Relaxed structures from a DFT study of Ca on Si's site paired with one Si vacancy in CaSi2 (R-3m)

They can include metastable forms and reference structures, such as a clean host or a free molecule. Learned potentials proposed many of the starting structures, and made any amorphous part.

A periodic cell (Ca51Si98), relaxed in r2SCAN:
149
Lattice="9.6727 5.5846 -10.1064 -9.6727 5.5846 -10.1064 0 11.1691 10.1064" pbc="T T T"
Ca 0.014 11.168 -17.795
Si -3.872 8.918 -15.658
Si -1.924 12.262 -15.667
Si 1.953 12.296 -15.667
Si 0.035 15.651 -15.697
Si 0.009 8.922 -15.629
Si 3.87 8.941 -15.635
Si 0.038 11.155 -14.724
Ca 3.874 8.913 -12.552
Ca -1.787 12.179 -12.597
Ca 1.946 12.276 -12.55
Ca 0.05 15.622 -12.551
Ca -3.88 9.01 -12.461
Ca -0.036 8.938 -12.443
Si -3.788 13.556 -11.241
Si -7.737 6.688 -10.509
Si -3.866 6.741 -10.487
Si 0.02 6.654 -10.491
Si 3.874 6.668 -10.517
Si 7.736 6.7 -10.528
Si 1.982 10.038 -10.532
Si 5.789 10.035 -10.54
Si 0.018 13.381 -10.452
Si 3.845 13.398 -10.526
Si 1.964 16.756 -10.51
Si 0.012 20.106 -10.498
Si -1.836 16.8 -10.434
Si -2.063 10.141 -10.319
Si -5.677 10.2 -10.296
Si -2.056 14.472 -9.956
Si -1.892 7.848 -9.751
Si -5.831 7.888 -9.769
Si 0.025 11.103 -9.757
Si 1.948 7.801 -9.712
Si 5.799 7.803 -9.708
Si 3.883 11.163 -9.717
Si 1.942 14.527 -9.683
Si 0.085 17.89 -9.648
Si -3.945 13.38 -8.977
Ca -3.87 9.087 -7.834
Ca -5.792 5.644 -7.72
Ca -1.922 5.613 -7.715
Ca 1.951 5.574 -7.67
Ca 5.795 5.572 -7.68
Ca -0.021 8.923 -7.709
Ca 3.867 8.937 -7.689
Ca 7.747 8.926 -7.715
Ca -7.71 8.962 -7.737
Ca 1.933 12.277 -7.712
Ca 5.796 12.303 -7.708
Ca 0.023 15.643 -7.676
Ca 3.857 15.649 -7.661
Ca -1.929 18.987 -7.722
Ca -6.015 12.233 -7.623
Ca -1.776 12.183 -7.641
Ca 1.96 19.006 -7.645
Ca -3.694 15.798 -7.466
Si -1.922 3.353 -5.551
Si -3.863 6.726 -5.581
Si 1.914 10.055 -5.563
Si 5.82 10.066 -5.586
Si 7.758 13.429 -5.56
Si 1.95 3.344 -5.534
Si -0.001 6.688 -5.537
Si 3.876 6.742 -5.503
Si -1.951 10.049 -5.528
Si -5.794 10.061 -5.536
Si -7.765 13.414 -5.492
Si -3.849 13.423 -5.452
Si 0 13.419 -5.513
Si 3.85 13.413 -5.548
Si -5.807 16.737 -5.499
Si 1.945 16.754 -5.5
Si 5.795 16.754 -5.523
Si -1.879 16.79 -5.439
Si 7.796 8.926 -4.656
Si 5.806 12.337 -4.652
Si -5.79 5.596 -4.61
Si -1.943 5.59 -4.602
Si 1.935 5.583 -4.584
Si 5.803 5.57 -4.593
Si -7.731 8.938 -4.607
Si -3.876 8.934 -4.603
Si -0.022 8.918 -4.609
Si 3.866 9.012 -4.567
Si -5.801 12.3 -4.557
Si 1.936 12.277 -4.59
Si 3.872 15.619 -4.555
Si 1.935 18.987 -4.551
Si -1.924 12.282 -4.542
Si 0.029 15.635 -4.532
Si -3.851 15.656 -4.496
Si -1.933 19.033 -4.546
Ca 6.112 10.261 -2.645
Ca -1.942 3.349 -2.455
Ca -3.892 6.69 -2.467
Ca 1.723 10.04 -2.487
Ca -0.012 6.711 -2.383
Ca 3.773 6.697 -2.423
Ca -5.802 10.045 -2.447
Ca -1.974 10.047 -2.422
Ca 3.88 13.337 -2.37
Ca -7.736 13.407 -2.416
Ca -3.864 13.409 -2.39
Ca 0.013 13.386 -2.404
Ca 7.751 13.432 -2.423
Ca 1.949 16.7 -2.389
Ca 5.807 16.727 -2.423
Ca -5.795 16.782 -2.399
Ca -1.93 16.781 -2.38
Ca 1.989 3.391 -2.347
Si -0.055 4.458 -0.424
Si -2.02 7.809 -0.424
Si -3.899 11.171 -0.401
Si -0.075 11.177 -0.36
Si 1.944 14.416 -0.361
Si -5.801 14.531 -0.397
Si -1.932 14.529 -0.387
Si 5.832 14.496 -0.385
Si 1.937 7.891 -0.23
Ca 4.031 9.899 -0.051
Si 2.032 12.088 0.191
Si 5.772 12.209 0.21
Si 1.884 5.574 0.315
Si -0.003 2.229 0.382
Si -1.975 5.573 0.379
Si -3.919 8.942 0.398
Si -0.094 8.917 0.357
Si -5.801 12.297 0.419
Si -1.993 12.295 0.421
Si -7.734 15.639 0.412
Si 0.032 15.602 0.417
Si 3.873 15.595 0.402
Si -3.868 15.663 0.406
Si 7.748 15.652 0.407
Ca -0.018 6.702 2.376
Ca -1.971 10.061 2.412
Ca 3.865 13.344 2.371
Ca -3.875 13.429 2.437
Ca 0.04 13.36 2.366
Ca 1.772 10.011 2.475
Si -0.008 11.193 4.593
Si -0.02 6.69 5.527
Si -1.934 10.063 5.524
Si -3.862 13.406 5.52
Si 0.014 13.426 5.529
Si 3.876 13.404 5.531
Si 1.922 10.062 5.556
Ca 0.002 11.184 7.683

A periodic cell (Ca51Si98), relaxed in r2SCAN:
149
Lattice="9.6727 5.5846 -10.1064 -9.6727 5.5846 -10.1064 0 11.1691 10.1064" pbc="T T T"
Ca 0.012 11.182 -17.785
Si -3.868 8.944 -15.657
Si 1.943 12.305 -15.651
Si 0.02 15.655 -15.655
Si 0.012 8.947 -15.639
Si 3.877 8.947 -15.625
Si -1.927 12.28 -15.631
Si 0.012 11.183 -14.683
Ca 1.96 12.283 -12.558
Ca 0.012 8.948 -12.537
Ca 3.877 8.927 -12.531
Ca -3.872 8.956 -12.548
Ca -1.932 12.313 -12.477
Ca 0.066 15.647 -12.535
Si -7.726 6.729 -10.521
Si -3.866 6.729 -10.522
Si 0.009 6.716 -10.512
Si 3.877 6.687 -10.503
Si 7.745 6.716 -10.512
Si 1.952 10.048 -10.516
Si 5.801 10.048 -10.516
Si -5.796 10.102 -10.515
Si -1.92 10.055 -10.522
Si 0.088 13.401 -10.533
Si 3.877 13.402 -10.532
Si -1.82 16.78 -10.474
Si 1.983 16.768 -10.512
Si 0.022 20.128 -10.507
Si -3.878 13.53 -10.321
Si -1.928 7.829 -9.703
Si 1.947 7.817 -9.694
Si 5.806 7.817 -9.694
Si -5.796 7.858 -9.713
Si -3.837 11.226 -9.742
Si 0.022 11.171 -9.708
Si 3.877 11.176 -9.697
Si -1.82 14.519 -9.742
Si 1.983 14.531 -9.704
Si 0.088 17.898 -9.683
Ca -5.796 12.388 -7.773
Ca -5.796 5.618 -7.685
Ca -1.931 5.598 -7.678
Ca 1.953 5.589 -7.667
Ca 5.801 5.589 -7.667
Ca 0.006 8.938 -7.686
Ca 3.877 8.947 -7.67
Ca 7.748 8.938 -7.687
Ca -7.728 8.985 -7.711
Ca -3.863 8.985 -7.711
Ca -1.922 12.307 -7.698
Ca 1.946 12.299 -7.676
Ca 5.808 12.299 -7.676
Ca 0.066 15.652 -7.68
Ca 3.877 15.654 -7.651
Ca -1.932 18.986 -7.739
Ca 1.96 19.016 -7.657
Ca -3.613 15.645 -7.625
Si 1.949 3.36 -5.55
Si -5.796 10.093 -5.576
Si -5.796 16.705 -5.585
Si -1.931 3.363 -5.533
Si -3.862 6.72 -5.544
Si 0.008 6.696 -5.525
Si 3.877 6.755 -5.475
Si -1.939 10.07 -5.549
Si 1.93 10.062 -5.524
Si 5.824 10.062 -5.524
Si -7.736 13.422 -5.539
Si -3.856 13.422 -5.539
Si 0.007 13.418 -5.527
Si 3.877 13.403 -5.505
Si 7.747 13.418 -5.528
Si -1.891 16.785 -5.506
Si 1.958 16.758 -5.501
Si 5.796 16.758 -5.502
Si -5.796 5.599 -4.591
Si -1.931 5.598 -4.577
Si 1.949 5.601 -4.559
Si 5.804 5.601 -4.559
Si -0.027 8.929 -4.602
Si 7.781 8.929 -4.603
Si -7.715 8.957 -4.608
Si -3.877 8.957 -4.607
Si -5.796 12.312 -4.604
Si -1.926 12.296 -4.581
Si 1.937 12.293 -4.57
Si 5.817 12.293 -4.57
Si 0.02 15.644 -4.56
Si -3.849 15.653 -4.585
Si -1.927 19.019 -4.584
Si 1.942 18.995 -4.565
Si 3.877 9.009 -4.524
Si 3.877 15.621 -4.533
Ca -3.879 6.699 -2.452
Ca -5.796 10.061 -2.458
Ca 1.694 10.069 -2.484
Ca 6.06 10.069 -2.484
Ca -1.931 3.363 -2.431
Ca 1.953 3.372 -2.442
Ca 0.012 6.728 -2.37
Ca -1.985 10.063 -2.428
Ca -7.727 13.416 -2.433
Ca -3.865 13.416 -2.433
Ca 0.004 13.408 -2.411
Ca 7.75 13.408 -2.411
Ca 1.944 16.73 -2.398
Ca 5.809 16.73 -2.398
Ca -5.796 16.767 -2.44
Ca -1.925 16.776 -2.423
Ca 3.877 6.784 -2.344
Ca 3.877 13.326 -2.336
Si 0.001 4.47 -0.416
Si -2.007 7.816 -0.426
Si -3.902 11.183 -0.405
Si -0.099 11.196 -0.367
Si -5.796 14.539 -0.411
Si -1.941 14.544 -0.401
Si 1.918 14.489 -0.367
Si 5.835 14.489 -0.368
Si 1.959 7.946 -0.214
Ca 3.877 10.065 -0.002
Si 1.959 12.184 0.211
Si 5.795 12.184 0.211
Si 0.009 2.245 0.403
Si -1.941 5.586 0.398
Si 1.918 5.641 0.365
Si -3.902 8.947 0.402
Si -0.099 8.934 0.365
Si -5.796 12.312 0.423
Si -2.007 12.313 0.424
Si 3.877 15.612 0.406
Si -7.721 15.666 0.407
Si -3.871 15.666 0.407
Si 0 15.66 0.413
Si 7.753 15.66 0.413
Ca 3.877 13.346 2.341
Ca 0.004 6.722 2.408
Ca -1.985 10.067 2.426
Ca -3.879 13.431 2.449
Ca 0.013 13.402 2.368
Ca 1.695 10.061 2.481
Si -0.027 11.201 4.6
Si 0.007 6.712 5.525
Si -1.939 10.06 5.546
Si 1.93 10.068 5.522
Si -3.862 13.41 5.542
Si 0.008 13.434 5.522
Si 3.877 13.375 5.472
Ca 0.006 11.191 7.684

A periodic cell (Ca51Si98), relaxed in r2SCAN:
149
Lattice="9.6727 5.5846 -10.1064 -9.6727 5.5846 -10.1064 0 11.1691 10.1064" pbc="T T T"
Ca -0.013 11.169 -17.783
Si -3.893 8.931 -15.655
Si -0.004 15.641 -15.654
Si -0.013 8.934 -15.638
Si 3.852 8.933 -15.624
Si -1.952 12.267 -15.63
Si 1.918 12.291 -15.649
Si -0.013 11.169 -14.682
Ca 1.935 12.27 -12.557
Ca -3.897 8.943 -12.547
Ca -0.013 8.934 -12.536
Ca 3.852 8.914 -12.53
Ca -1.956 12.299 -12.476
Ca 0.041 15.634 -12.534
Si -7.75 6.715 -10.52
Si -3.891 6.715 -10.52
Si -0.016 6.703 -10.511
Si 3.852 6.673 -10.502
Si 7.72 6.703 -10.511
Si -1.944 10.041 -10.521
Si 1.927 10.035 -10.515
Si 5.777 10.035 -10.515
Si -5.82 10.088 -10.514
Si 0.063 13.388 -10.531
Si 3.852 13.389 -10.531
Si -1.845 16.766 -10.473
Si 1.958 16.754 -10.51
Si -0.002 20.115 -10.506
Si -3.903 13.517 -10.319
Si -5.821 7.845 -9.711
Si -1.953 7.816 -9.702
Si 1.922 7.803 -9.693
Si 5.782 7.803 -9.693
Si -3.862 11.212 -9.74
Si -0.003 11.157 -9.707
Si 3.852 11.162 -9.697
Si -1.844 14.505 -9.74
Si 1.958 14.518 -9.703
Si 0.063 17.884 -9.682
Ca -5.821 12.374 -7.772
Ca -5.821 5.604 -7.683
Ca -1.956 5.584 -7.677
Ca 1.928 5.576 -7.666
Ca 5.776 5.576 -7.666
Ca -0.019 8.925 -7.685
Ca 3.852 8.934 -7.668
Ca 7.723 8.925 -7.685
Ca -7.753 8.971 -7.71
Ca -3.888 8.971 -7.71
Ca -1.947 12.293 -7.697
Ca 1.921 12.285 -7.675
Ca 5.783 12.285 -7.675
Ca 0.041 15.638 -7.679
Ca -1.956 18.973 -7.737
Ca 1.935 19.002 -7.656
Ca -3.638 15.632 -7.624
Ca 3.852 15.64 -7.65
Si -5.821 10.08 -5.575
Si -5.821 16.692 -5.583
Si -1.956 3.349 -5.531
Si 1.924 3.346 -5.549
Si -3.886 6.706 -5.543
Si -0.017 6.682 -5.524
Si 3.852 6.742 -5.474
Si 1.905 10.048 -5.523
Si 5.799 10.048 -5.523
Si -1.964 10.057 -5.548
Si -7.76 13.408 -5.538
Si -3.881 13.408 -5.538
Si -0.018 13.405 -5.526
Si 3.852 13.389 -5.504
Si 7.722 13.405 -5.526
Si 1.933 16.744 -5.5
Si 5.771 16.744 -5.5
Si -1.916 16.772 -5.505
Si -5.821 5.585 -4.589
Si -1.956 5.585 -4.575
Si 1.924 5.588 -4.558
Si 5.78 5.588 -4.558
Si -7.74 8.943 -4.606
Si -3.901 8.943 -4.606
Si -0.052 8.916 -4.601
Si 7.757 8.916 -4.601
Si -5.821 12.298 -4.603
Si -1.951 12.283 -4.58
Si 1.912 12.279 -4.569
Si 5.792 12.279 -4.569
Si -3.874 15.639 -4.584
Si -0.004 15.631 -4.559
Si -1.952 19.005 -4.583
Si 1.918 18.981 -4.563
Si 3.852 8.996 -4.523
Si 3.852 15.608 -4.532
Ca -3.904 6.685 -2.451
Ca -5.821 10.047 -2.457
Ca 1.67 10.056 -2.483
Ca 6.035 10.056 -2.483
Ca -1.956 3.349 -2.43
Ca 1.928 3.358 -2.44
Ca -0.012 6.715 -2.369
Ca -2.009 10.049 -2.427
Ca -7.751 13.402 -2.432
Ca -3.89 13.402 -2.432
Ca -0.021 13.394 -2.41
Ca 7.726 13.394 -2.41
Ca 1.92 16.716 -2.396
Ca 5.785 16.716 -2.397
Ca -5.821 16.754 -2.438
Ca -1.949 16.762 -2.421
Ca 3.852 6.77 -2.343
Ca 3.852 13.313 -2.335
Si -0.024 4.456 -0.414
Si -2.031 7.803 -0.425
Si -3.927 11.169 -0.404
Si -0.124 11.182 -0.366
Si -5.821 14.525 -0.41
Si -1.966 14.53 -0.4
Si 1.893 14.475 -0.366
Si 5.811 14.475 -0.366
Si 1.935 7.932 -0.213
Ca 3.853 10.051 -0.001
Si 1.935 12.171 0.212
Si 5.77 12.171 0.213
Si -0.016 2.231 0.404
Si -1.966 5.573 0.399
Si 1.894 5.627 0.366
Si -3.927 8.933 0.404
Si -0.124 8.921 0.366
Si -5.821 12.299 0.425
Si -2.031 12.3 0.425
Si -0.024 15.646 0.414
Si 3.852 15.599 0.408
Si 7.729 15.646 0.414
Si -7.745 15.653 0.408
Si -3.896 15.653 0.408
Ca 3.852 13.333 2.343
Ca -0.021 6.709 2.41
Ca -2.009 10.054 2.427
Ca -0.012 13.388 2.369
Ca 1.67 10.047 2.482
Ca -3.904 13.418 2.45
Si -0.052 11.187 4.601
Si -0.018 6.698 5.526
Si -1.964 10.046 5.547
Si 1.905 10.055 5.523
Si -3.886 13.396 5.543
Si -0.017 13.42 5.523
Si 3.852 13.361 5.473
Ca -0.019 11.178 7.685
